Relaxed point defects in HfO2 (Pnma)

Each is one defect in a periodic cell, named by the atoms that it adds and removes. Nearby atoms may have rearranged, and its site needn't be the most stable one. Unless it was free, the lattice is the bulk crystal's, which may come from another functional.

Nb in place of one Hf atom (Hf31NbO64, charge +1), loosely relaxed in HSE06:
96
Lattice="5.541 -6.6335 6.4679 -5.541 -6.6335 6.4679 5.541 -6.6335 -6.4679" pbc="T T T"
O 5.69 -7.423 -4.273
Hf 4.143 -9.126 -3.93
Hf 4.163 -5.804 -3.911
O 7.558 -9.108 -3.755
O 3.555 -7.466 -2.737
O 5.439 -9.116 -2.236
O 2.652 -9.134 -1.015
O 2.657 -5.803 -1.034
Hf 4.167 -10.784 -0.697
Hf 4.153 -7.468 -0.679
O 0.778 -10.827 -0.475
O 6.319 -10.776 -0.506
O 0.769 -7.465 -0.503
O 0.769 -4.142 -0.502
O 4.785 -12.437 0.493
O 10.354 -12.437 0.503
O 4.738 -9.146 0.511
O 4.771 -5.804 0.495
Nb 1.37 -12.437 0.718
Hf 6.943 -12.437 0.68
Hf 1.381 -9.12 0.683
Hf 6.916 -9.127 0.69
Hf 1.378 -5.804 0.679
Hf 1.379 -2.488 0.685
O 8.437 -14.093 1.022
O 2.829 -14.003 0.985
O 2.829 -10.874 0.984
O 8.438 -10.78 1.023
O 2.874 -7.447 1.016
O 2.875 -4.157 1.016
O 5.656 -14.11 2.224
O 0.148 -10.818 2.195
O 5.657 -10.763 2.224
O 0.108 -7.462 2.206
O 5.648 -7.471 2.212
O 0.106 -4.144 2.207
Hf 4.173 -12.437 2.542
Hf -1.398 -9.113 2.536
Hf -1.394 -5.804 2.532
Hf 4.136 -5.804 2.535
Hf 4.172 -15.77 2.575
Hf 4.173 -9.103 2.576
O 7.542 -15.756 2.739
O 2.007 -12.437 2.704
O 7.548 -12.437 2.735
O 2.018 -9.134 2.711
O 7.541 -9.119 2.74
O 1.985 -5.804 2.737
O 3.55 -14.092 3.729
O -1.985 -10.774 3.732
O 3.55 -10.782 3.729
O -2 -7.454 3.734
O 3.528 -7.455 3.731
O -2.002 -4.154 3.735
Hf 1.399 -14.1 3.935
Hf 6.943 -14.093 3.925
Hf 1.398 -10.776 3.934
Hf 6.942 -10.783 3.927
Hf 1.382 -7.473 3.905
Hf 1.381 -4.136 3.906
O 5.441 -12.437 4.249
O -0.1 -9.126 4.23
O 5.429 -15.793 4.284
O -0.093 -12.437 4.255
O 5.429 -9.083 4.285
O -0.125 -5.803 4.26
O 2.661 -15.748 5.445
O 2.63 -12.438 5.426
O 2.66 -9.127 5.445
O -2.891 -9.106 5.451
O -2.932 -5.806 5.454
O 2.694 -5.803 5.468
Hf 4.155 -17.406 5.77
Hf 4.16 -14.102 5.782
Hf -1.389 -10.774 5.79
Hf 4.161 -10.773 5.783
Hf -1.375 -7.456 5.772
Hf 4.154 -7.468 5.772
O 0.757 -14.111 5.981
O 0.757 -10.763 5.979
O 0.778 -7.465 5.961
O -4.764 -7.414 5.993
O 4.785 -15.763 6.967
O 4.763 -12.438 6.954
O -0.803 -9.095 6.976
O 4.783 -9.111 6.967
Hf 1.375 -12.437 7.146
Hf 1.374 -9.115 7.159
O 2.888 -14.1 7.489
O 2.887 -10.776 7.488
O 0.108 -10.77 8.678
O 1.994 -12.438 9.194
O -2.012 -10.787 10.198
Hf 1.391 -14.089 10.387
Hf 1.388 -10.786 10.385
O -0.12 -12.437 10.71

Nb in place of one Hf atom (Hf31NbO64, atomic moments summing to 0.9 μB), loosely relaxed in HSE06:
96
Lattice="5.541 -6.6335 6.4679 -5.541 -6.6335 6.4679 5.541 -6.6335 -6.4679" pbc="T T T"
O 5.556 -7.564 -4.151
Hf 4.137 -9.132 -3.919
Hf 4.172 -5.832 -3.912
O 7.522 -9.113 -3.736
O 3.51 -7.472 -2.698
O 5.392 -9.206 -2.171
O 2.662 -9.135 -0.995
O 2.655 -5.771 -1.01
Hf 4.203 -10.762 -0.723
Hf 4.135 -7.46 -0.673
O 0.754 -10.756 -0.524
O 6.343 -10.786 -0.492
O 0.775 -7.447 -0.504
O 0.771 -4.131 -0.498
O 4.782 -12.432 0.471
O 10.363 -12.446 0.539
O 4.771 -9.125 0.506
O 4.769 -5.8 0.503
Nb 1.479 -12.35 0.597
Hf 6.929 -12.437 0.702
Hf 1.369 -9.088 0.692
Hf 6.926 -9.118 0.682
Hf 1.37 -5.778 0.691
Hf 1.385 -2.453 0.674
O 2.908 -14.093 1.005
O 8.435 -14.095 1.026
O 2.909 -10.801 1.024
O 8.438 -10.764 1.024
O 2.871 -7.447 1.022
O 2.889 -4.122 1.033
O 5.651 -14.069 2.195
O 5.66 -10.788 2.213
O 0.124 -10.73 2.205
O 0.125 -7.458 2.198
O 5.647 -7.468 2.212
O 0.102 -4.166 2.21
Hf 4.139 -15.745 2.53
Hf 4.133 -12.435 2.51
Hf -1.39 -9.125 2.532
Hf -1.399 -5.802 2.529
Hf 4.149 -5.795 2.549
Hf 4.165 -9.124 2.554
O 7.523 -15.746 2.728
O 1.946 -12.456 2.7
O 7.558 -12.435 2.736
O 2.016 -9.119 2.727
O 7.538 -9.124 2.731
O 2.003 -5.799 2.74
O 3.524 -14.082 3.708
O -1.986 -10.774 3.727
O 3.532 -10.793 3.719
O -2.004 -7.459 3.712
O 3.547 -7.458 3.734
O -2.032 -4.161 3.727
Hf 1.371 -14.099 3.922
Hf 6.911 -14.083 3.911
Hf 1.39 -10.784 3.913
Hf 6.941 -10.786 3.924
Hf 1.4 -7.466 3.911
Hf 1.381 -4.146 3.914
O 5.417 -15.722 4.241
O -0.112 -12.425 4.249
O 5.421 -12.435 4.246
O -0.111 -9.09 4.253
O 5.429 -9.126 4.258
O -0.123 -5.805 4.255
O 2.656 -15.737 5.438
O 2.646 -12.435 5.431
O -2.872 -9.118 5.439
O 2.666 -9.123 5.436
O -2.863 -5.818 5.426
O 2.7 -5.803 5.475
Hf 4.146 -17.415 5.785
Hf 4.154 -14.088 5.756
Hf -1.388 -10.776 5.781
Hf 4.163 -10.77 5.768
Hf -1.347 -7.467 5.754
Hf 4.176 -7.449 5.788
O 0.749 -14.099 5.959
O 0.767 -10.774 5.958
O 0.797 -7.455 5.961
O -4.746 -7.439 5.956
O 4.769 -15.74 6.95
O 4.763 -12.435 6.951
O -0.756 -9.111 6.955
O 4.778 -9.111 6.957
Hf 1.38 -12.437 7.134
Hf 1.393 -9.12 7.142
O 2.875 -14.088 7.476
O 2.883 -10.774 7.481
O 0.096 -10.767 8.677
O 1.982 -12.436 9.187
O -2.006 -10.767 10.203
Hf 1.39 -14.097 10.37
Hf 1.371 -10.765 10.36
O -0.117 -12.428 10.721

Nb in place of one Hf atom (Hf31NbO64, charge -1, atomic moments summing to 1.8 μB), relaxed in HSE06:
96
Lattice="5.541 -6.6335 6.4679 -5.541 -6.6335 6.4679 5.541 -6.6335 -6.4679" pbc="T T T"
O 5.546 -7.553 -4.142
Hf 4.141 -9.116 -3.917
Hf 4.174 -5.804 -3.912
O 7.515 -9.116 -3.723
O 3.502 -7.469 -2.698
O 5.393 -9.207 -2.167
O 2.677 -9.138 -1.008
O 2.655 -5.803 -0.978
Hf 4.213 -10.76 -0.729
Hf 4.144 -7.462 -0.679
O 0.772 -10.754 -0.552
O 6.349 -10.792 -0.495
O 0.779 -7.468 -0.492
O 0.779 -4.14 -0.492
O 4.782 -12.438 0.469
O 10.336 -12.437 0.549
O 4.81 -9.112 0.491
O 4.769 -5.804 0.513
Nb 1.559 -12.437 0.562
Hf 6.922 -12.437 0.715
Hf 1.389 -9.15 0.677
Hf 6.937 -9.118 0.675
Hf 1.363 -5.804 0.705
Hf 1.389 -2.457 0.677
O 2.972 -14.158 1.045
O 8.428 -14.104 1.033
O 8.427 -10.77 1.032
O 2.973 -10.718 1.046
O 2.889 -7.491 1.038
O 2.889 -4.116 1.037
O 5.653 -14.061 2.198
O 5.653 -10.814 2.197
O 5.642 -7.467 2.216
O 0.116 -7.431 2.21
O 0.116 -4.177 2.211
O 0.006 -10.687 2.325
Hf 4.131 -15.733 2.516
Hf 4.103 -12.437 2.496
Hf 4.132 -9.14 2.516
Hf -1.396 -5.804 2.534
Hf -1.4 -9.124 2.55
Hf 4.159 -5.804 2.559
O 7.523 -15.745 2.725
O 1.923 -12.437 2.74
O 7.555 -12.437 2.744
O 1.974 -9.126 2.745
O 7.523 -9.13 2.725
O 2.018 -5.804 2.741
O 3.517 -14.08 3.715
O 3.517 -10.794 3.716
O -2.019 -7.46 3.705
O 3.547 -7.474 3.738
O -2.019 -4.148 3.705
O -2.038 -10.772 3.77
Hf 1.367 -14.091 3.914
Hf 6.908 -14.087 3.916
Hf 1.367 -10.784 3.914
Hf 6.908 -10.788 3.917
Hf 1.398 -7.462 3.918
Hf 1.398 -4.146 3.919
O 5.416 -15.703 4.231
O 5.416 -9.172 4.231
O -0.145 -12.437 4.283
O 5.412 -12.437 4.254
O -0.148 -9.035 4.301
O -0.112 -5.804 4.256
O 2.667 -15.747 5.445
O 2.661 -12.438 5.447
O 2.668 -9.128 5.446
O -2.774 -5.805 5.384
O -2.864 -9.103 5.458
O 2.691 -5.804 5.467
Hf -1.327 -7.482 5.739
Hf 4.171 -17.432 5.802
Hf 4.163 -14.101 5.756
Hf -1.396 -10.78 5.788
Hf 4.164 -10.773 5.756
Hf 4.17 -7.443 5.802
O -4.77 -7.487 5.915
O 0.767 -14.092 5.954
O 0.768 -10.783 5.955
O 0.809 -7.449 5.973
O 4.774 -15.755 6.963
O 4.765 -12.437 6.95
O -0.731 -9.129 6.959
O 4.775 -9.12 6.964
Hf 1.383 -12.437 7.139
Hf 1.396 -9.122 7.144
O 2.878 -14.094 7.477
O 2.878 -10.781 7.477
O 0.102 -10.773 8.683
O 1.982 -12.437 9.188
O -1.994 -10.766 10.205
Hf 1.381 -14.109 10.363
Hf 1.381 -10.766 10.363
O -0.116 -12.437 10.724

Nb in place of one Hf atom (Hf31NbO64, charge -2, atomic moments summing to 1 μB), loosely relaxed in HSE06:
96
Lattice="5.541 -6.6335 6.4679 -5.541 -6.6335 6.4679 5.541 -6.6335 -6.4679" pbc="T T T"
O 5.528 -7.542 -4.12
Hf 4.135 -9.119 -3.917
Hf 4.162 -5.802 -3.903
O 7.504 -9.109 -3.724
O 3.486 -7.475 -2.687
O 5.379 -9.21 -2.16
O 2.689 -9.153 -0.999
O 2.657 -5.803 -0.966
Hf 4.223 -10.762 -0.733
Hf 4.151 -7.461 -0.681
O 0.773 -10.762 -0.568
O 6.36 -10.789 -0.498
O 0.789 -7.475 -0.49
O 0.789 -4.131 -0.491
O 4.806 -12.437 0.463
O 4.822 -9.111 0.492
O 4.779 -5.804 0.518
Nb 1.583 -12.436 0.566
O 10.34 -12.437 0.561
Hf 6.929 -12.435 0.72
Hf 1.411 -9.174 0.669
Hf 6.944 -9.12 0.679
Hf 1.367 -5.802 0.706
Hf 1.408 -2.432 0.671
O 8.437 -14.101 1.04
O 8.439 -10.772 1.039
O 2.907 -7.493 1.047
O 2.907 -4.111 1.046
O 3.008 -14.154 1.068
O 3.008 -10.721 1.067
O 5.662 -14.058 2.194
O 5.662 -10.815 2.193
O 5.639 -7.471 2.219
O 0.115 -7.421 2.217
O 0.113 -4.185 2.218
O -0.013 -10.698 2.349
Hf 4.124 -15.726 2.504
Hf 4.073 -12.435 2.456
Hf 4.124 -9.147 2.505
Hf -1.398 -5.802 2.526
Hf -1.406 -9.122 2.55
Hf 4.153 -5.802 2.554
O 7.521 -15.746 2.725
O 1.902 -12.437 2.747
O 7.553 -12.437 2.746
O 1.963 -9.131 2.743
O 7.521 -9.127 2.725
O 2.017 -5.803 2.74
O 3.513 -14.074 3.718
O 3.513 -10.799 3.718
O -2.023 -7.455 3.705
O 3.541 -7.479 3.739
O -2.025 -4.152 3.708
O -2.055 -10.764 3.783
Hf 1.361 -14.087 3.919
Hf 6.895 -14.085 3.916
Hf 1.362 -10.786 3.92
Hf 6.895 -10.789 3.915
Hf 1.396 -7.465 3.918
Hf 1.395 -4.141 3.918
O 5.403 -15.694 4.233
O 5.403 -9.181 4.233
O -0.176 -12.438 4.309
O 5.405 -12.437 4.259
O -0.16 -9.03 4.306
O -0.119 -5.804 4.263
O -2.753 -5.807 5.394
O 2.675 -15.746 5.453
O 2.664 -12.438 5.451
O -2.854 -9.084 5.468
O 2.674 -9.128 5.453
O 2.693 -5.802 5.47
Hf -1.318 -7.478 5.734
Hf 4.176 -17.434 5.798
Hf 4.173 -14.105 5.75
Hf -1.39 -10.781 5.788
Hf 4.172 -10.769 5.75
Hf 4.173 -7.44 5.799
O -4.771 -7.478 5.9
O 0.775 -14.092 5.957
O 0.773 -10.781 5.956
O 0.82 -7.45 5.971
O 4.776 -12.437 6.947
O 4.789 -15.763 6.974
O -0.72 -9.128 6.958
O 4.787 -9.111 6.974
Hf 1.393 -12.435 7.14
Hf 1.402 -9.122 7.147
O 2.895 -14.095 7.481
O 2.895 -10.78 7.481
O 0.099 -10.767 8.685
O 1.977 -12.437 9.183
O -2.001 -10.76 10.206
Hf 1.374 -14.105 10.361
Hf 1.371 -10.768 10.36
O -0.136 -12.434 10.721

Nb in place of one Hf atom (Hf31NbO64, charge -3, atomic moments summing to 1.8 μB), loosely relaxed in HSE06:
96
Lattice="5.541 -6.6335 6.4679 -5.541 -6.6335 6.4679 5.541 -6.6335 -6.4679" pbc="T T T"
O 5.545 -7.559 -4.131
Hf 4.133 -9.121 -3.927
Hf 4.163 -5.802 -3.92
O 7.508 -9.12 -3.728
O 3.49 -7.471 -2.699
O 5.368 -9.204 -2.158
O 2.685 -9.134 -1.005
O 2.666 -5.804 -0.967
Hf 4.22 -10.756 -0.745
Hf 4.156 -7.46 -0.691
O 0.778 -10.752 -0.565
O 6.354 -10.791 -0.496
O 0.791 -7.465 -0.502
O 0.79 -4.141 -0.502
O 4.79 -12.438 0.462
O 4.823 -9.111 0.494
O 4.786 -5.805 0.521
Nb 1.562 -12.437 0.569
O 10.335 -12.436 0.562
Hf 6.923 -12.436 0.722
Hf 1.409 -9.151 0.667
Hf 6.948 -9.118 0.676
Hf 1.374 -5.803 0.705
Hf 1.402 -2.455 0.673
O 8.446 -14.106 1.041
O 8.453 -10.761 1.048
O 2.921 -7.493 1.048
O 2.917 -4.107 1.043
O 2.996 -14.164 1.059
O 2.996 -10.713 1.053
O 5.653 -14.055 2.195
O 5.652 -10.821 2.197
O 5.643 -7.472 2.225
O 0.115 -7.418 2.217
O 0.115 -4.181 2.219
O 0 -10.688 2.342
Hf 4.122 -15.737 2.501
Hf 4.07 -12.437 2.463
Hf -1.411 -9.123 2.535
Hf 4.125 -9.137 2.504
Hf -1.399 -5.802 2.517
Hf 4.156 -5.805 2.551
O 7.516 -15.746 2.718
O 1.907 -12.438 2.746
O 7.55 -12.436 2.739
O 1.966 -9.122 2.735
O 7.514 -9.129 2.722
O 2.019 -5.802 2.731
O 3.501 -14.082 3.714
O 3.501 -10.793 3.713
O -2.028 -7.459 3.703
O 3.535 -7.473 3.75
O -2.033 -4.149 3.708
O -2.052 -10.769 3.775
Hf 1.353 -14.097 3.918
Hf 6.894 -14.083 3.911
Hf 1.354 -10.777 3.917
Hf 6.891 -10.793 3.912
Hf 1.383 -7.458 3.919
Hf 1.388 -4.151 3.925
O 5.391 -15.695 4.235
O 5.39 -9.18 4.237
O -0.18 -12.442 4.299
O 5.38 -12.439 4.269
O -0.171 -9.035 4.304
O -0.132 -5.801 4.262
O -2.763 -5.812 5.387
O 2.672 -15.75 5.452
O 2.663 -12.439 5.451
O -2.865 -9.095 5.46
O 2.67 -9.133 5.453
O 2.69 -5.797 5.479
Hf 4.178 -14.099 5.737
Hf 4.175 -10.778 5.738
Hf -1.323 -7.486 5.721
Hf 4.177 -17.43 5.802
Hf -1.388 -10.783 5.781
Hf 4.174 -7.443 5.804
O 0.773 -10.784 5.949
O -4.772 -7.489 5.909
O 0.777 -14.092 5.952
O 0.816 -7.449 5.969
O 4.78 -12.438 6.949
O 4.796 -15.753 6.97
O -0.719 -9.129 6.959
O 4.787 -9.122 6.971
Hf 1.4 -12.435 7.138
Hf 1.405 -9.125 7.142
O 2.91 -14.096 7.486
O 2.908 -10.786 7.486
O 0.105 -10.769 8.686
O 1.976 -12.44 9.183
O -2.001 -10.768 10.213
Hf 1.374 -14.111 10.371
Hf 1.369 -10.768 10.361
O -0.134 -12.437 10.725

Ta in place of one Hf atom (Hf31O64Ta, charge +1), loosely relaxed in HSE06:
96
Lattice="5.541 -6.6335 6.4679 -5.541 -6.6335 6.4679 5.541 -6.6335 -6.4679" pbc="T T T"
O 5.686 -7.435 -4.272
Hf 4.145 -9.124 -3.93
Hf 4.163 -5.804 -3.913
O 7.561 -9.108 -3.757
O 3.554 -7.466 -2.734
O 5.44 -9.119 -2.235
O 2.651 -9.138 -1.013
O 2.656 -5.803 -1.034
Hf 4.168 -10.786 -0.698
Hf 4.151 -7.468 -0.677
O 0.781 -10.835 -0.471
O 6.321 -10.776 -0.505
O 0.769 -7.465 -0.503
O 0.769 -4.142 -0.502
O 4.787 -12.437 0.492
O 10.37 -12.437 0.511
O 4.735 -9.149 0.512
O 4.77 -5.804 0.495
Ta 1.385 -12.438 0.701
Hf 6.944 -12.437 0.682
Hf 1.378 -9.12 0.684
Hf 6.916 -9.126 0.69
Hf 1.378 -5.804 0.68
Hf 1.377 -2.487 0.686
O 8.44 -14.091 1.025
O 2.82 -13.984 0.98
O 2.82 -10.893 0.979
O 8.441 -10.782 1.026
O 2.874 -7.446 1.016
O 2.874 -4.158 1.016
O 5.655 -14.11 2.225
O 0.145 -10.807 2.196
O 5.656 -10.764 2.225
O 0.109 -7.463 2.206
O 5.649 -7.471 2.212
O 0.107 -4.143 2.207
Hf 4.167 -12.437 2.54
Hf -1.396 -9.115 2.536
Hf -1.394 -5.804 2.532
Hf 4.136 -5.805 2.536
Hf 4.174 -15.772 2.578
Hf 4.176 -9.101 2.58
O 7.541 -15.756 2.739
O 1.993 -12.437 2.693
O 7.547 -12.437 2.736
O 2.022 -9.134 2.709
O 7.541 -9.119 2.74
O 1.986 -5.804 2.739
O 3.547 -14.091 3.727
O -1.986 -10.773 3.734
O 3.547 -10.783 3.727
O -1.999 -7.455 3.734
O 3.529 -7.454 3.733
O -2.001 -4.153 3.734
Hf 1.395 -14.098 3.931
Hf 6.942 -14.092 3.925
Hf 1.395 -10.777 3.931
Hf 6.942 -10.783 3.927
Hf 1.383 -7.474 3.905
Hf 1.383 -4.135 3.906
O 5.438 -12.437 4.249
O -0.099 -9.123 4.231
O 5.43 -15.794 4.285
O -0.093 -12.437 4.254
O 5.43 -9.082 4.286
O -0.126 -5.803 4.261
O 2.662 -15.749 5.445
O 2.629 -12.438 5.425
O 2.661 -9.125 5.445
O -2.893 -9.101 5.453
O -2.935 -5.806 5.453
O 2.698 -5.803 5.474
Hf 4.158 -17.41 5.774
Hf 4.159 -14.102 5.782
Hf -1.39 -10.774 5.791
Hf 4.16 -10.773 5.781
Hf -1.374 -7.455 5.77
Hf 4.156 -7.464 5.775
O 0.755 -14.113 5.98
O 0.755 -10.762 5.979
O 0.78 -7.464 5.962
O -4.762 -7.406 5.997
O 4.784 -15.763 6.964
O 4.762 -12.437 6.954
O -0.806 -9.092 6.978
O 4.783 -9.112 6.965
Hf 1.375 -12.437 7.145
Hf 1.375 -9.115 7.158
O 2.887 -14.1 7.487
O 2.886 -10.776 7.486
O 0.108 -10.77 8.678
O 1.995 -12.438 9.194
O -2.011 -10.787 10.2
Hf 1.392 -14.09 10.388
Hf 1.39 -10.786 10.385
O -0.12 -12.437 10.711

Ta in place of one Hf atom (Hf31O64Ta, atomic moments summing to 0.8 μB), relaxed in HSE06:
96
Lattice="5.541 -6.6335 6.4679 -5.541 -6.6335 6.4679 5.541 -6.6335 -6.4679" pbc="T T T"
O 5.661 -7.517 -4.255
Hf 4.154 -9.11 -3.93
Hf 4.169 -5.771 -3.909
O 7.562 -9.119 -3.739
O 3.551 -7.463 -2.734
O 5.432 -9.146 -2.21
O 2.667 -9.122 -1.023
O 2.65 -5.837 -1.007
Hf 4.201 -10.77 -0.712
Hf 4.153 -7.463 -0.684
O 0.801 -10.809 -0.517
O 6.34 -10.783 -0.503
O 0.769 -7.476 -0.491
O 0.773 -4.156 -0.499
O 4.79 -12.44 0.475
O 4.781 -9.127 0.493
O 4.768 -5.805 0.504
Ta 1.495 -12.504 0.597
Hf 6.933 -12.433 0.707
Hf 1.384 -9.165 0.678
Hf 6.931 -9.12 0.679
Hf 1.369 -5.825 0.696
Hf 1.368 -2.507 0.696
O 2.899 -14.053 1.022
O 8.442 -14.1 1.03
O 2.912 -10.79 1.002
O 8.437 -10.781 1.033
O 2.887 -7.48 1.037
O 2.869 -4.16 1.024
O 5.657 -14.09 2.219
O 5.648 -10.795 2.201
O 5.637 -7.469 2.213
O 0.098 -7.437 2.216
O 0.125 -4.144 2.204
O 0.004 -10.67 2.332
Hf 4.121 -12.436 2.506
Hf 4.14 -9.123 2.537
Hf -1.397 -5.8 2.534
Hf 4.145 -5.809 2.549
Hf 4.168 -15.749 2.561
Hf -1.404 -9.106 2.556
O 7.539 -15.747 2.733
O 1.93 -12.415 2.695
O 7.553 -12.437 2.742
O 1.982 -9.128 2.733
O 7.523 -9.124 2.731
O 2 -5.806 2.747
O 3.528 -14.077 3.723
O 3.52 -10.791 3.711
O 3.535 -7.47 3.74
O -2.033 -7.44 3.732
O -2.002 -4.146 3.717
O -2.038 -10.766 3.779
Hf 1.384 -14.088 3.913
Hf 6.94 -14.087 3.93
Hf 1.364 -10.772 3.923
Hf 6.906 -10.788 3.917
Hf 1.382 -7.464 3.918
Hf 1.403 -4.136 3.914
O 5.418 -12.437 4.247
O 5.417 -9.141 4.25
O 5.429 -15.752 4.265
O -0.118 -12.447 4.258
O -0.153 -9.028 4.306
O -0.121 -5.803 4.262
O 2.668 -15.752 5.443
O 2.645 -12.436 5.436
O 2.659 -9.131 5.445
O -2.859 -5.783 5.438
O -2.883 -9.1 5.477
O 2.705 -5.802 5.482
Hf -1.337 -7.478 5.747
Hf 4.181 -17.426 5.793
Hf 4.162 -14.102 5.773
Hf -1.409 -10.776 5.799
Hf 4.154 -10.783 5.759
Hf 4.153 -7.451 5.792
O 0.768 -14.098 5.963
O 0.748 -10.77 5.963
O -4.777 -7.461 5.956
O 0.805 -7.451 5.981
O 4.841 -19.055 7.023
O 4.779 -15.764 6.961
O 4.761 -12.438 6.955
O -0.775 -9.11 6.98
O 4.77 -9.129 6.952
Hf 1.377 -12.433 7.139
Hf 1.384 -9.119 7.156
O 2.883 -14.101 7.484
O 2.874 -10.783 7.477
O 0.108 -10.769 8.678
O 1.984 -12.437 9.189
O -1.993 -10.782 10.206
Hf 1.369 -14.105 10.367
Hf 1.391 -10.774 10.367
O -0.119 -12.442 10.721

Ta in place of one Hf atom (Hf31O64Ta, charge -1, atomic moments summing to 1.6 μB), loosely relaxed in HSE06:
96
Lattice="5.541 -6.6335 6.4679 -5.541 -6.6335 6.4679 5.541 -6.6335 -6.4679" pbc="T T T"
O 5.527 -7.554 -4.118
Hf 4.136 -9.115 -3.915
Hf 4.169 -5.804 -3.907
O 7.515 -9.104 -3.731
O 3.491 -7.471 -2.686
O 5.393 -9.216 -2.165
O 2.681 -9.149 -1.004
O 2.649 -5.803 -0.975
Hf 4.225 -10.768 -0.737
Hf 4.139 -7.462 -0.674
O 0.784 -10.775 -0.561
O 6.364 -10.791 -0.497
O 0.779 -7.474 -0.491
O 0.779 -4.133 -0.491
O 4.804 -12.438 0.461
O 4.802 -9.122 0.493
O 4.773 -5.804 0.513
Ta 1.566 -12.437 0.558
O 10.383 -12.437 0.561
Hf 6.937 -12.437 0.714
Hf 1.395 -9.17 0.672
Hf 6.935 -9.121 0.676
Hf 1.359 -5.804 0.704
Hf 1.395 -2.436 0.672
O 2.974 -14.113 1.031
O 8.442 -14.092 1.041
O 2.976 -10.763 1.031
O 8.442 -10.781 1.041
O 2.891 -7.484 1.042
O 2.891 -4.122 1.042
O 5.65 -14.07 2.2
O 5.65 -10.805 2.2
O 5.638 -7.474 2.214
O 0.112 -7.428 2.211
O 0.111 -4.18 2.211
O -0.015 -10.687 2.349
Hf 4.137 -15.735 2.524
Hf 4.092 -12.437 2.474
Hf 4.138 -9.138 2.524
Hf -1.398 -5.804 2.53
Hf -1.405 -9.126 2.552
Hf 4.15 -5.804 2.553
O 7.52 -15.743 2.725
O 1.905 -12.437 2.72
O 7.55 -12.437 2.747
O 1.975 -9.138 2.736
O 7.52 -9.132 2.725
O 2.012 -5.803 2.745
O 3.513 -14.076 3.712
O 3.513 -10.798 3.713
O -2.022 -7.456 3.702
O 3.541 -7.475 3.736
O -2.023 -4.152 3.703
O -2.049 -10.769 3.782
Hf 1.362 -14.084 3.916
Hf 6.902 -14.082 3.919
Hf 1.361 -10.791 3.915
Hf 6.903 -10.792 3.92
Hf 1.395 -7.469 3.909
Hf 1.395 -4.14 3.91
O 5.41 -15.712 4.242
O 5.41 -9.163 4.242
O -0.149 -12.437 4.291
O 5.409 -12.437 4.253
O -0.147 -9.027 4.302
O -0.118 -5.804 4.264
O 2.676 -15.749 5.45
O 2.648 -12.438 5.438
O -2.782 -5.806 5.388
O -2.861 -9.09 5.463
O 2.677 -9.125 5.451
O 2.717 -5.803 5.483
Hf -1.316 -7.474 5.731
Hf 4.178 -17.435 5.798
Hf 4.165 -14.104 5.753
Hf -1.401 -10.78 5.793
Hf 4.165 -10.771 5.754
Hf 4.177 -7.439 5.799
O -4.759 -7.465 5.908
O 0.763 -14.1 5.958
O 0.763 -10.774 5.958
O 0.824 -7.45 5.97
O 4.761 -12.438 6.946
O 4.783 -15.764 6.965
O -0.739 -9.119 6.96
O 4.782 -9.111 6.966
Hf 1.382 -12.437 7.131
Hf 1.394 -9.119 7.144
O 2.88 -14.096 7.474
O 2.88 -10.779 7.474
O 0.097 -10.766 8.68
O 1.978 -12.437 9.178
O -2 -10.766 10.203
Hf 1.382 -14.105 10.357
Hf 1.381 -10.77 10.355
O -0.123 -12.437 10.717
